Relaxed point defects in Li2MgSiTe4 (I-4)

Each is one defect in a periodic cell, named by the atoms that it adds and removes. Nearby atoms may have rearranged, and its site needn't be the most stable one. Unless it was free, the lattice is the bulk crystal's, which may come from another functional.

Te in place of one Mg atom (Li12Mg5Si6Te25, charge +3, atomic moments summing to 0.6 μB), relaxed in r2SCAN:
48
Lattice="-9.6603 3.2201 -5.9547 -3.2201 9.6603 5.9547 3.2201 9.6603 -5.9547" pbc="T T T"
Li -6.592 9.522 -9.042
Te -4.605 11.29 -7.665
Te -8.242 14.387 -7.637
Te -8.228 7.913 -7.513
Mg -6.444 6.494 -5.958
Li -3.104 9.693 -5.863
Te -6.427 12.87 -5.939
Te -7.933 4.67 -4.47
Te 1.514 8.159 -4.479
Te -4.887 8.239 -4.421
Te -7.928 17.549 -4.438
Te -8.023 11.045 -4.259
Te -1.371 11.174 -4.312
Te -4.842 14.771 -4.237
Li -9.549 6.479 -3.128
Si -6.401 3.339 -3.028
Li -3.23 6.396 -2.96
Si -0.029 9.482 -3.047
Si -6.302 9.649 -2.931
Li -3.155 12.778 -2.854
Li -9.796 13.03 -2.891
Si -6.542 16.163 -2.886
Te -7.979 8.284 -1.664
Te -1.446 1.7 -1.57
Te -11.482 11.166 -1.587
Te -1.439 14.58 -1.563
Te -4.943 17.576 -1.576
Te -5.047 4.741 -1.474
Te -1.462 8.131 -1.53
Te -5 11.192 -1.472
Te -7.912 14.602 -1.508
Mg -3.156 3.236 -0.062
Li -0.028 6.376 -0.077
Li -6.511 6.553 -0.125
Mg -3.218 9.646 0.025
Mg -9.715 9.739 -0.013
Mg -3.243 16.009 0.007
Li -6.494 12.878 0.075
Li -0.042 12.889 0.057
Te -1.709 4.98 1.548
Te -4.73 7.84 1.499
Te -1.745 11.436 1.53
Te -4.752 14.305 1.566
Te -8.208 11.372 1.662
Si -3.236 6.417 2.941
Li -6.343 9.632 2.968
Si -3.241 12.865 2.966
Li -3.236 9.667 5.913

Te in place of one Mg atom (Li12Mg5Si6Te25, charge +1, atomic moments summing to 0.6 μB), loosely relaxed in r2SCAN:
48
Lattice="-9.6603 3.2201 -5.9547 -3.2201 9.6603 5.9547 3.2201 9.6603 -5.9547" pbc="T T T"
Li -6.645 9.514 -9.15
Te -4.667 11.186 -7.769
Te -8.353 14.564 -7.818
Te -8.23 7.937 -7.476
Te -6.167 13.257 -6.368
Mg -0.012 12.869 -5.971
Mg -6.434 6.485 -5.924
Li -9.593 9.712 -5.927
Li -3.295 9.692 -5.884
Li -9.673 16.053 -5.894
Li -3.253 16.098 -5.943
Te -7.916 4.618 -4.478
Te 1.417 8.246 -4.488
Te -1.598 11.183 -4.403
Te -7.901 17.5 -4.433
Te -4.912 8.179 -4.333
Te -7.861 11.111 -4.31
Te -4.768 14.743 -4.09
Li -9.569 6.521 -3.196
Si -6.398 3.186 -3.081
Si -0.132 9.624 -3.079
Si -0.005 16.073 -2.971
Li -3.202 19.293 -2.974
Li -3.232 6.389 -2.897
Si -6.407 9.614 -2.906
Li -9.647 12.898 -2.905
Si -6.468 16.151 -2.868
Li -3.203 12.769 -2.747
Te -7.931 8.111 -1.568
Te -1.465 1.712 -1.544
Te -5.08 4.651 -1.52
Te -1.435 8.166 -1.517
Te -11.435 11.129 -1.547
Te -7.901 14.63 -1.487
Te -1.425 14.593 -1.489
Te -5.027 17.669 -1.482
Te -5.011 11.091 -1.416
Mg -9.656 9.641 -0.022
Li -6.426 12.909 0.013
Mg -3.276 16.073 -0.021
Mg -3.201 9.621 0.079
Te -1.744 5.031 1.481
Te -8.109 11.388 1.504
Te -4.729 7.85 1.569
Te -1.72 11.411 1.603
Te -4.721 14.325 1.584
Si -3.229 12.871 3.001
Li -3.234 9.646 5.91

Te in place of one Si atom (Li12Mg6Si5Te25, charge +1, atomic moments summing to 0.6 μB), relaxed in r2SCAN:
48
Lattice="-9.6603 3.2201 -5.9547 -3.2201 9.6603 5.9547 3.2201 9.6603 -5.9547" pbc="T T T"
Li -6.538 9.523 -9.045
Si -3.31 12.751 -8.912
Li -6.505 16.13 -8.922
Te -4.736 11.133 -7.637
Te -8.213 14.337 -7.535
Te -8.186 7.937 -7.42
Mg -6.323 12.831 -6.151
Li -3.299 9.618 -5.891
Li -9.592 9.705 -5.89
Li 3.173 9.671 -5.905
Mg -6.496 6.424 -5.817
Mg 0.026 12.837 -5.841
Te -4.505 14.569 -4.897
Te -8.049 17.621 -4.723
Te -7.835 11.234 -4.458
Te 1.495 8.161 -4.408
Te -1.473 11.002 -4.421
Te -7.99 4.621 -4.311
Te -4.933 8.161 -4.304
Li -3.149 12.839 -3.11
Te -6.415 15.982 -3.065
Si 0.003 9.578 -2.963
Si -6.407 9.755 -3.014
Li -9.712 12.855 -3.039
Li -3.277 6.437 -2.749
Te -7.949 8.308 -1.653
Te -11.5 11.237 -1.566
Te -4.93 11.228 -1.584
Te -1.496 14.627 -1.603
Te -1.452 1.748 -1.488
Te -1.432 8.156 -1.463
Te -4.865 17.701 -1.41
Te -5.205 4.523 -1.321
Te -8.061 14.376 -1.31
Li -6.298 6.806 -0.245
Li -0.11 12.796 -0.156
Mg -9.647 9.813 -0.088
Mg -3.18 9.743 0.003
Li -6.324 12.837 0.099
Mg -3.22 16.016 0.086
Te -1.744 5.055 1.546
Te -4.7 7.991 1.545
Te -8.142 11.439 1.577
Te -1.729 11.505 1.589
Te -4.765 14.37 1.702
Si -3.252 6.489 2.963
Li -6.374 9.718 2.999
Si -3.22 12.908 3.059

Li in place of one Te atom (Li13Mg6Si6Te23, charge +1), relaxed in r2SCAN:
48
Lattice="-9.6603 3.2201 -5.9547 -3.2201 9.6603 5.9547 3.2201 9.6603 -5.9547" pbc="T T T"
Li -6.412 9.499 -8.855
Si -3.26 12.837 -8.921
Li -6.456 16.108 -8.885
Te -8.323 14.405 -7.488
Te -8.291 7.901 -7.426
Te -4.63 11.297 -7.438
Mg -6.636 12.654 -6.241
Mg -6.5 6.382 -5.924
Li -3.252 9.474 -5.88
Li 3.145 9.632 -5.924
Mg -6.635 19.334 -5.907
Te -1.428 10.961 -4.506
Te -8.002 11.2 -4.379
Te -7.999 17.483 -4.422
Te -8.004 4.636 -4.337
Te 1.55 8.1 -4.298
Te -5.048 8.138 -4.242
Li -3.712 15.897 -3.398
Si -6.372 15.854 -3.208
Si 0.001 9.571 -2.973
Si -6.547 9.717 -2.958
Li -3.322 19.325 -3.031
Li -3.127 6.173 -2.936
Li -9.687 12.95 -2.859
Li -2.854 12.329 -2.697
Te -1.664 14.66 -1.715
Te -1.478 1.655 -1.622
Te -11.563 11.143 -1.606
Te -5.043 17.574 -1.627
Te -1.546 8.162 -1.541
Te -7.992 8.258 -1.493
Te -5.077 11.203 -1.523
Te -7.918 14.649 -1.521
Te -5.078 4.596 -1.42
Li -5.519 7.223 -1.339
Mg -3.166 3.147 -0.026
Li -0.062 6.484 0.01
Mg -3.268 9.726 0.04
Li -6.565 12.916 0.009
Li -0.145 12.989 -0.034
Mg -3.301 16.199 0.041
Te -4.811 7.798 1.389
Te -1.73 4.952 1.533
Te -8.255 11.421 1.511
Te -4.687 14.258 1.486
Te -1.704 11.421 1.555
Si -3.265 6.416 2.87
Si -3.222 12.848 2.98

Li in place of one Te atom (Li13Mg6Si6Te23, charge +3), relaxed in r2SCAN:
48
Lattice="-9.6603 3.2201 -5.9547 -3.2201 9.6603 5.9547 3.2201 9.6603 -5.9547" pbc="T T T"
Li -6.492 9.495 -9.056
Si -3.283 12.83 -8.874
Li -6.489 16.078 -8.839
Te -4.625 11.085 -7.607
Te -8.198 7.941 -7.455
Te -8.317 14.311 -7.524
Mg -6.758 12.321 -6.507
Mg 0.037 12.837 -5.956
Li -9.68 9.665 -5.913
Li 3.152 9.656 -5.942
Li -3.32 9.486 -5.8
Mg -6.637 6.435 -5.733
Te -1.424 10.914 -4.567
Te -7.908 17.403 -4.634
Te 1.527 8.123 -4.404
Te -7.977 11.184 -4.352
Te -8.069 4.59 -4.272
Te -5.014 8.075 -4.159
Li -3.444 15.932 -3.597
Si -0.033 9.526 -3.014
Li -9.817 12.844 -2.963
Si -6.535 9.691 -2.94
Li -2.919 12.309 -2.849
Li -3.187 6.099 -2.742
Si -6.946 16.472 -2.624
Te -1.689 14.633 -1.785
Te -4.951 17.558 -1.733
Te -1.436 1.713 -1.561
Te -1.511 8.114 -1.539
Te -7.985 8.235 -1.478
Te -11.564 11.116 -1.532
Te -5.06 11.201 -1.532
Te -8 14.642 -1.452
Li -5.507 7.234 -1.267
Te -5.263 4.567 -1.221
Li -0.241 12.86 -0.166
Mg -9.671 9.819 0.025
Mg -3.17 9.766 -0.034
Li -6.39 12.968 0.023
Mg -3.254 16.057 0.102
Te -4.688 7.878 1.404
Te -8.172 11.575 1.507
Te -1.705 4.933 1.564
Te -1.696 11.452 1.577
Te -4.714 14.309 1.611
Li -6.311 9.897 2.728
Si -3.215 6.413 2.884
Si -3.191 12.875 3.019

Li in place of one Te atom (Li13Mg6Si6Te23, charge -1, atomic moments summing to 0.9 μB), loosely relaxed in r2SCAN:
48
Lattice="-9.6603 3.2201 -5.9547 -3.2201 9.6603 5.9547 3.2201 9.6603 -5.9547" pbc="T T T"
Si -3.263 12.87 -8.884
Li -6.519 16.02 -8.923
Li -6.334 9.62 -8.775
Te -8.238 7.863 -7.521
Te -8.231 14.381 -7.383
Te -4.761 11.604 -7.303
Li -3.309 9.627 -6.062
Mg -6.441 6.329 -6.043
Mg -6.554 19.302 -5.941
Li -9.662 22.463 -5.908
Mg -6.318 13.372 -5.602
Te -1.376 10.905 -4.575
Te -7.866 11.188 -4.619
Te -4.995 8.159 -4.464
Te -7.951 4.669 -4.373
Te -7.973 17.492 -4.406
Te 1.555 8.071 -4.303
Si -6.384 15.74 -3.309
Li -3.604 15.97 -3.207
Si -6.508 9.692 -3.12
Li -9.701 12.779 -3.071
Li -3.24 6.414 -3.009
Si 0.046 9.584 -2.926
Li -2.875 12.352 -2.881
Li -3.35 19.317 -2.875
Te -8.037 8.248 -1.693
Te -5.055 11.228 -1.687
Te -7.965 14.48 -1.673
Te -1.756 14.544 -1.668
Te -1.438 1.634 -1.573
Te -11.442 11.159 -1.577
Te -5.084 17.504 -1.562
Te -4.923 4.655 -1.542
Te -1.556 8.148 -1.544
Li -6.189 6.747 -0.55
Li -0.027 6.427 -0.06
Mg -3.37 9.698 -0.07
Li -0.123 12.965 -0.051
Mg -3.133 3.162 -0.009
Li -6.57 12.832 -0.013
Mg -3.315 16.115 0.088
Te -1.661 4.91 1.504
Te -4.928 7.982 1.483
Te -1.781 11.383 1.479
Te -8.249 11.36 1.617
Te -4.783 14.256 1.558
Si -3.262 6.406 2.897
Si -3.245 12.814 2.95

Li in place of one Te atom (Li13Mg6Si6Te23, charge +2, atomic moments summing to 0.4 μB), relaxed in r2SCAN:
48
Lattice="-9.6603 3.2201 -5.9547 -3.2201 9.6603 5.9547 3.2201 9.6603 -5.9547" pbc="T T T"
Li -6.454 9.463 -8.963
Si -3.269 12.817 -8.922
Li -6.467 16.082 -8.854
Te -4.623 11.151 -7.564
Te -8.34 14.354 -7.499
Te -8.247 7.916 -7.446
Mg -6.76 12.383 -6.487
Li 3.138 9.633 -5.935
Mg -6.547 19.414 -5.938
Mg -6.559 6.399 -5.846
Li -3.337 9.517 -5.784
Te -1.433 10.948 -4.537
Te -7.94 17.472 -4.518
Te -8 11.174 -4.379
Te -8.034 4.603 -4.323
Te 1.541 8.12 -4.317
Te -5.04 8.089 -4.196
Li -3.609 16.012 -3.386
Si -0.04 9.557 -2.987
Si -6.547 9.696 -2.956
Li -3.164 6.115 -2.854
Li -9.69 12.932 -2.904
Si -6.545 16.178 -2.895
Li -2.912 12.377 -2.816
Te -1.674 14.661 -1.729
Te -1.455 1.683 -1.593
Te -11.562 11.147 -1.59
Te -5.057 11.195 -1.553
Te -4.974 17.683 -1.572
Te -1.545 8.128 -1.544
Te -7.989 8.244 -1.487
Te -7.917 14.663 -1.461
Te -5.18 4.564 -1.334
Li -5.518 7.212 -1.325
Li -0.174 12.933 -0.074
Mg -3.176 3.162 -0.024
Li -0.063 6.446 0.031
Mg -3.229 9.74 0.003
Li -6.457 12.919 -0.002
Mg -3.271 16.144 0.095
Te -4.769 7.824 1.391
Te -8.2 11.487 1.49
Te -4.695 14.269 1.537
Te -1.728 4.927 1.559
Te -1.692 11.422 1.565
Li -6.433 9.778 2.838
Si -3.246 6.418 2.875
Si -3.2 12.85 2.991

Li in place of one Te atom (Li13Mg6Si6Te23, charge -2, atomic moments summing to 0.4 μB), relaxed in r2SCAN:
48
Lattice="-9.6603 3.2201 -5.9547 -3.2201 9.6603 5.9547 3.2201 9.6603 -5.9547" pbc="T T T"
Si -3.25 12.834 -8.913
Li -6.498 16.006 -8.849
Li -6.377 9.665 -8.721
Te -8.285 7.871 -7.51
Te -4.743 11.602 -7.321
Te -8.113 14.384 -7.28
Li -3.301 9.653 -6.057
Mg -6.516 6.333 -6.001
Mg -6.583 19.238 -5.966
Li -9.658 22.434 -5.954
Mg -6.024 13.616 -5.558
Te -7.738 11.293 -4.664
Te -1.364 10.923 -4.571
Te -5.013 8.167 -4.502
Te -7.99 4.635 -4.363
Te 1.559 8.094 -4.287
Te -8.031 17.548 -4.326
Si -6.43 15.823 -3.172
Li -3.692 15.905 -3.219
Li -3.255 6.441 -3.078
Si -6.502 9.719 -3.124
Li -9.654 12.774 -3.117
Li -2.957 12.424 -3.01
Li -3.321 19.299 -2.965
Si 0.059 9.626 -2.857
Te -7.998 8.214 -1.667
Te -5.017 11.229 -1.677
Te -1.763 14.517 -1.677
Te -1.457 1.619 -1.613
Te -4.891 4.664 -1.63
Te -1.59 8.106 -1.554
Te -11.412 11.144 -1.634
Te -8.042 14.486 -1.6
Te -5.017 17.58 -1.534
Li -6.451 6.451 -0.411
Mg -3.384 9.645 -0.073
Mg -3.146 3.167 -0.04
Li -0.012 6.499 0.023
Li -6.574 12.816 -0.032
Li -0.086 12.955 -0.042
Mg -3.269 16.134 0.086
Te -4.963 7.895 1.43
Te -1.639 4.867 1.504
Te -1.794 11.37 1.469
Te -4.773 14.259 1.516
Te -8.258 11.325 1.562
Si -3.27 6.376 2.869
Si -3.256 12.814 2.932

Li in place of one Si atom (Li13Mg6Si5Te24, charge -2, atomic moments summing to 0.6 μB), loosely relaxed in r2SCAN:
48
Lattice="-9.6603 3.2201 -5.9547 -3.2201 9.6603 5.9547 3.2201 9.6603 -5.9547" pbc="T T T"
Li -6.383 9.565 -8.873
Si -3.207 12.828 -8.92
Li -6.502 16.089 -8.701
Te -8.259 7.896 -7.462
Te -4.572 11.285 -7.481
Te -8.227 14.299 -7.304
Li -9.651 3.239 -5.945
Mg -6.533 6.285 -5.925
Mg -6.226 12.86 -5.894
Mg -6.561 19.295 -5.918
Li -3.073 9.646 -5.847
Te -5.012 8.188 -4.473
Te -7.907 11.089 -4.474
Te -4.819 14.621 -4.488
Te -8.126 17.595 -4.515
Te 1.615 8.216 -4.262
Te -1.426 11.168 -4.278
Te -8.035 4.666 -4.224
Li -3.196 6.425 -3.17
Si -6.472 9.633 -3.002
Li -9.649 12.859 -3.041
Li -3.277 12.938 -3.025
Li -3.227 19.295 -3.002
Si 0.06 9.663 -2.908
Li -6.357 16.092 -2.853
Te -4.881 4.69 -1.653
Te -1.464 1.714 -1.606
Te -1.491 8.141 -1.597
Te -11.431 11.201 -1.622
Te -5.027 11.167 -1.586
Te -8.149 14.52 -1.561
Te -1.514 14.704 -1.576
Te -7.884 8.192 -1.481
Te -4.837 17.803 -1.483
Li -6.409 6.314 -0.088
Mg -3.239 9.677 -0.055
Li -0.09 12.934 -0.057
Li -6.521 12.959 -0.091
Mg -3.206 3.201 -0.003
Li -0.048 6.437 -0.006
Mg -3.185 16.335 -0.009
Te -4.632 14.341 1.416
Te -4.708 7.868 1.45
Te -8.192 11.435 1.475
Te -1.741 11.43 1.501
Te -1.708 4.955 1.591
Si -3.236 6.464 2.944
Si -3.227 12.888 2.937

Mg in place of one Te atom (Li12Mg7Si6Te23, charge +2), relaxed in r2SCAN:
48
Lattice="-9.6603 3.2201 -5.9547 -3.2201 9.6603 5.9547 3.2201 9.6603 -5.9547" pbc="T T T"
Li -6.317 9.461 -8.896
Te -4.555 11.295 -7.56
Te -8.23 7.92 -7.469
Te -8.267 14.485 -7.465
Mg -6.738 12.452 -6.486
Mg -6.41 6.398 -6.019
Mg -6.497 19.327 -5.979
Li 3.158 9.645 -5.897
Li -3.286 9.751 -5.756
Te -7.913 4.631 -4.462
Te -4.98 8.178 -4.406
Te -1.417 11.103 -4.422
Te -7.964 11.162 -4.418
Te -7.842 17.484 -4.436
Te 1.594 8.22 -4.19
Si -6.417 3.178 -3.078
Li -9.672 6.392 -3.088
Mg -3.661 16.039 -3.109
Li -3.193 6.392 -3.033
Si -6.49 9.641 -3.049
Si -6.269 16.031 -3.048
Si -0.012 16.1 -2.98
Si -0.003 9.683 -2.911
Li -9.636 12.914 -2.916
Li -3.327 19.514 -2.842
Li -2.944 12.391 -2.656
Te -8.019 8.193 -1.657
Te -4.938 4.618 -1.627
Te -5.105 11.148 -1.555
Te -7.802 14.631 -1.593
Te -1.673 14.706 -1.578
Te -1.431 1.715 -1.507
Te -1.505 8.188 -1.531
Te -11.529 11.163 -1.529
Te -5.035 17.728 -1.356
Li -6.117 6.702 -0.6
Mg -3.185 3.222 -0.019
Li -0.029 6.462 0.002
Mg -3.292 9.714 -0.041
Li -6.47 12.92 -0.014
Li -0.083 12.887 0.138
Mg -3.277 16.261 0.296
Te -1.773 5.021 1.544
Te -8.147 11.405 1.456
Te -4.696 14.264 1.534
Te -4.845 7.874 1.577
Te -1.76 11.355 1.585
Si -3.211 12.855 3.005

Mg in place of one Te atom (Li12Mg7Si6Te23, charge -4), relaxed in r2SCAN:
48
Lattice="-9.6603 3.2201 -5.9547 -3.2201 9.6603 5.9547 3.2201 9.6603 -5.9547" pbc="T T T"
Li -6.668 15.753 -9.16
Si -3.136 12.745 -8.946
Li -6.649 9.757 -8.555
Te -4.641 11.402 -7.441
Te -8.121 14.269 -7.404
Te -8.304 7.789 -7.298
Te -5.612 16.711 -6.912
Li -9.514 22.295 -5.957
Mg -6.292 6.37 -5.934
Li -9.616 16.182 -5.941
Li -9.649 9.755 -5.801
Mg -6.606 19.012 -5.805
Li -3.286 9.658 -5.741
Mg -5.771 13.227 -5.581
Mg -4.278 15.584 -4.741
Te -7.67 11.302 -4.618
Te -7.823 4.56 -4.441
Te 1.465 8.103 -4.298
Te -1.399 11.09 -4.349
Te -5.008 8.147 -4.229
Te -8.29 17.727 -4.011
Li -3.147 13.041 -3.322
Li -9.483 12.813 -2.999
Si -6.357 16.266 -3.049
Li -3.301 19.188 -2.993
Li -3.206 6.384 -2.928
Si -0.01 9.597 -2.822
Si -6.585 9.846 -2.737
Te -4.775 11.479 -1.791
Li -6.259 7.319 -1.714
Te -7.758 14.616 -1.557
Te -1.533 14.574 -1.609
Te -1.443 1.533 -1.534
Te -4.982 4.633 -1.513
Te -11.133 11.057 -1.536
Te -1.596 8.149 -1.418
Te -4.995 17.701 -1.304
Mg -3.499 9.755 -0.064
Mg -3.112 3.176 0.019
Li -6.377 12.798 -0.024
Mg -3.221 16.023 0.002
Te -5.491 8.077 0.859
Te -1.642 4.895 1.539
Te -8.133 11.25 1.519
Te -1.758 11.322 1.562
Te -4.7 14.26 1.659
Si -3.268 6.592 2.827
Si -3.209 12.754 3.048

Mg in place of one Te atom (Li12Mg7Si6Te23, charge +3, atomic moments summing to 0.5 μB), relaxed in r2SCAN:
48
Lattice="-9.6603 3.2201 -5.9547 -3.2201 9.6603 5.9547 3.2201 9.6603 -5.9547" pbc="T T T"
Li -6.371 9.505 -8.948
Te -4.568 11.239 -7.623
Te -8.193 7.918 -7.507
Te -8.261 14.466 -7.499
Mg -6.725 12.433 -6.523
Mg -6.46 6.415 -5.958
Li 3.167 9.63 -5.913
Li -3.424 9.826 -5.663
Te -7.925 4.6 -4.461
Te -1.388 11.047 -4.483
Te -7.782 17.48 -4.475
Te -7.96 11.167 -4.443
Te -4.985 8.131 -4.346
Te 1.601 8.214 -4.22
Si -6.414 3.173 -3.071
Li -9.688 6.376 -3.12
Si -6.518 9.639 -3.056
Mg -3.649 16.108 -3.066
Li -3.196 6.342 -2.969
Li -9.693 12.869 -2.965
Si -0.021 16.084 -2.991
Si -0.002 9.654 -2.923
Si -6.443 16.247 -2.794
Li -2.894 12.305 -2.661
Te -8.048 8.184 -1.679
Te -4.99 4.596 -1.57
Te -5.106 11.131 -1.574
Te -7.824 14.615 -1.553
Te -1.703 14.682 -1.607
Te -1.396 1.721 -1.484
Te -1.495 8.167 -1.533
Te -11.549 11.14 -1.523
Te -5.005 17.787 -1.294
Li -5.971 6.863 -0.74
Mg -9.657 9.727 -0.052
Mg -3.286 9.707 -0.055
Mg -3.174 3.224 -0.033
Li -0.006 6.447 -0.013
Li -6.42 12.903 -0.01
Li -0.084 12.851 0.117
Mg -3.247 16.185 0.353
Te -1.778 5.024 1.53
Te -8.116 11.431 1.46
Te -4.856 7.888 1.589
Te -1.76 11.349 1.568
Te -4.718 14.248 1.573
Si -3.196 12.842 3.004
Li -6.474 9.917 3.073

Mg in place of one Te atom (Li12Mg7Si6Te23, charge +1, atomic moments summing to 0.5 μB), relaxed in r2SCAN:
48
Lattice="-9.6603 3.2201 -5.9547 -3.2201 9.6603 5.9547 3.2201 9.6603 -5.9547" pbc="T T T"
Li -6.424 12.813 -11.852
Li -6.32 9.474 -8.983
Te -4.576 11.273 -7.574
Te -8.186 7.909 -7.518
Te -8.281 14.47 -7.488
Mg -6.728 12.472 -6.487
Mg -6.41 6.388 -6.017
Li -3.282 9.733 -5.766
Te -7.979 11.165 -4.458
Te -7.806 17.477 -4.477
Te -7.905 4.648 -4.414
Te -4.982 8.166 -4.389
Te -1.41 11.098 -4.442
Te 1.541 8.182 -4.251
Li -9.69 6.402 -3.095
Si -6.513 9.655 -3.067
Si -6.249 16.027 -3.053
Mg -3.622 16.008 -3.131
Si -6.405 3.193 -3.031
Li -3.249 6.392 -2.899
Si -0.016 9.659 -2.934
Li -9.647 12.938 -2.946
Li -3.299 19.461 -2.829
Li -2.905 12.37 -2.629
Te -8.049 8.221 -1.685
Te -11.411 11.219 -1.55
Te -5.104 11.172 -1.606
Te -7.808 14.626 -1.603
Te -1.394 1.671 -1.48
Te -5.004 4.61 -1.479
Te -1.515 8.21 -1.497
Te -1.788 14.616 -1.529
Te -5.04 17.695 -1.348
Li -6.04 6.878 -0.655
Mg -3.111 3.225 0.006
Li -0.005 6.426 -0.049
Mg -9.685 9.725 -0.011
Mg -3.354 9.718 -0.016
Li -6.465 12.913 -0.017
Li -0.111 12.936 0.085
Mg -3.335 16.138 0.288
Te -1.666 4.992 1.508
Te -8.111 11.419 1.53
Te -1.785 11.388 1.549
Te -4.947 7.99 1.555
Te -4.805 14.268 1.666
Si -3.205 6.448 2.965
Si -3.229 12.842 3.017

Si in place of one Te atom (Li12Mg6Si7Te23, charge -2), relaxed in r2SCAN:
48
Lattice="-9.6603 3.2201 -5.9547 -3.2201 9.6603 5.9547 3.2201 9.6603 -5.9547" pbc="T T T"
Si -3.205 12.855 -8.904
Li -6.505 9.737 -8.8
Li -6.346 15.977 -8.606
Te -8.293 7.894 -7.454
Te -4.694 11.463 -7.436
Te -8.221 14.275 -7.371
Mg -6.418 6.38 -6.006
Li -3.253 9.672 -5.975
Li -9.62 16.195 -5.985
Mg -6.468 19.142 -5.859
Li -3.011 15.949 -5.808
Mg -6.316 13.041 -5.686
Si -5.014 14.959 -4.668
Te -7.933 11.072 -4.466
Te -7.92 4.681 -4.353
Te -4.989 8.201 -4.446
Te 1.479 8.212 -4.402
Te -1.51 11.137 -4.421
Te -8.097 17.644 -4.246
Li -3.491 13.209 -3.308
Si -6.349 16.021 -3.202
Li -3.23 6.427 -3.139
Si -0.026 9.685 -2.973
Li -9.583 12.862 -3.012
Li -3.293 19.216 -2.995
Si -6.509 9.606 -2.944
Te -4.979 11.204 -1.659
Te -1.445 1.667 -1.594
Te -4.875 4.682 -1.595
Te -1.534 8.139 -1.626
Te -7.892 14.601 -1.612
Te -1.486 14.634 -1.619
Te -5.069 17.612 -1.554
Te -11.324 11.107 -1.521
Te -7.755 8.013 -1.299
Mg -3.216 9.733 -0.088
Li -6.501 12.849 -0.074
Mg -3.246 16.166 -0.079
Mg -3.155 3.186 0.02
Li -0.093 6.457 0
Li -12.83 12.852 0.009
Te -4.593 7.918 1.54
Te -8.199 11.393 1.534
Te -1.688 11.439 1.514
Te -4.686 14.288 1.46
Te -1.643 4.913 1.646
Si -3.222 12.85 2.938
Si -3.155 6.441 2.992

Si in place of one Te atom (Li12Mg6Si7Te23, charge -1, atomic moments summing to 0.3 μB), relaxed in r2SCAN:
48
Lattice="-9.6603 3.2201 -5.9547 -3.2201 9.6603 5.9547 3.2201 9.6603 -5.9547" pbc="T T T"
Li -6.452 9.691 -8.862
Si -3.215 12.865 -8.878
Li -6.398 16.049 -8.735
Te -8.243 7.902 -7.482
Te -4.695 11.429 -7.431
Te -8.233 14.303 -7.399
Mg -6.443 6.392 -5.962
Li -3.241 9.671 -5.944
Mg -6.444 19.258 -5.902
Li -3.127 15.995 -5.796
Mg -6.376 12.968 -5.715
Si -5.069 14.88 -4.569
Te -4.968 8.196 -4.422
Te 1.507 8.201 -4.404
Te -7.955 11.033 -4.425
Te -1.455 11.105 -4.439
Te -8.001 17.586 -4.364
Te -7.936 4.673 -4.338
Li -3.299 13.055 -3.324
Li -3.219 6.407 -3.066
Si -6.4 16.023 -3.103
Si -6.454 9.629 -2.964
Si 0.012 9.659 -2.973
Li -9.618 12.863 -2.992
Li -3.276 19.227 -2.963
Te -4.969 11.228 -1.669
Te -1.516 14.636 -1.657
Te -1.432 1.682 -1.587
Te -1.491 8.154 -1.601
Te -7.908 14.6 -1.563
Te -4.935 4.708 -1.54
Te -11.392 11.13 -1.531
Te -5.081 17.59 -1.522
Te -7.782 8.127 -1.404
Mg -3.208 9.738 -0.083
Li -0.02 12.964 -0.059
Mg -3.244 16.147 -0.051
Mg -3.154 3.203 -0.009
Li -0.063 6.422 -0.027
Li -12.846 12.875 0.014
Li -6.478 12.856 -0.038
Te -4.628 7.927 1.51
Te -1.679 11.436 1.515
Te -4.684 14.293 1.49
Te -1.668 4.941 1.606
Te -8.181 11.415 1.577
Si -3.204 12.851 2.943
Si -3.184 6.452 2.958

Si in place of one Li atom (Li11Mg6Si7Te24, charge +3), relaxed in r2SCAN:
48
Lattice="-9.6603 3.2201 -5.9547 -3.2201 9.6603 5.9547 3.2201 9.6603 -5.9547" pbc="T T T"
Si -6.435 12.879 -11.902
Li -6.328 9.553 -8.895
Si -3.244 12.7 -8.884
Te -8.19 7.923 -7.472
Te -8.123 14.466 -7.529
Te -4.733 11.317 -7.45
Mg -6.364 6.446 -6.051
Li -9.64 16.117 -5.979
Li -3.283 9.601 -5.875
Mg -6.441 12.91 -5.895
Mg -6.423 19.242 -5.823
Te -8.026 4.573 -4.467
Te 1.609 8.282 -4.493
Te -1.482 11.159 -4.48
Te -5.014 8.158 -4.361
Te -7.955 11.121 -4.4
Te -4.909 14.663 -4.389
Te -7.946 17.481 -4.365
Li -3.22 6.427 -3.049
Li -9.81 6.612 -3.037
Si -6.489 9.652 -2.971
Si 0.057 9.858 -3.014
Li -3.299 12.843 -2.988
Li -9.507 12.96 -2.985
Si -0.219 16.181 -3.014
Si -6.418 16.055 -2.947
Li -3.338 19.196 -2.926
Te -1.306 8.18 -1.747
Te -5.098 4.723 -1.646
Te -8.002 8.171 -1.594
Te -1.482 14.597 -1.559
Te -4.999 11.097 -1.543
Te -11.522 11.267 -1.473
Te -7.818 14.545 -1.489
Te -5.042 17.57 -1.465
Te -1.356 1.654 -1.437
Mg -3.133 9.615 -0.128
Li -6.517 6.479 -0.038
Li 0.024 6.532 -0.05
Li -6.375 12.819 0.017
Mg -3.306 15.987 -0.042
Mg -3.309 3.4 0.078
Te -1.789 5.229 1.542
Te -4.793 8.02 1.492
Te -1.617 11.333 1.514
Te -8.138 11.39 1.573
Te -4.665 14.186 1.656
Si -3.02 12.809 2.951
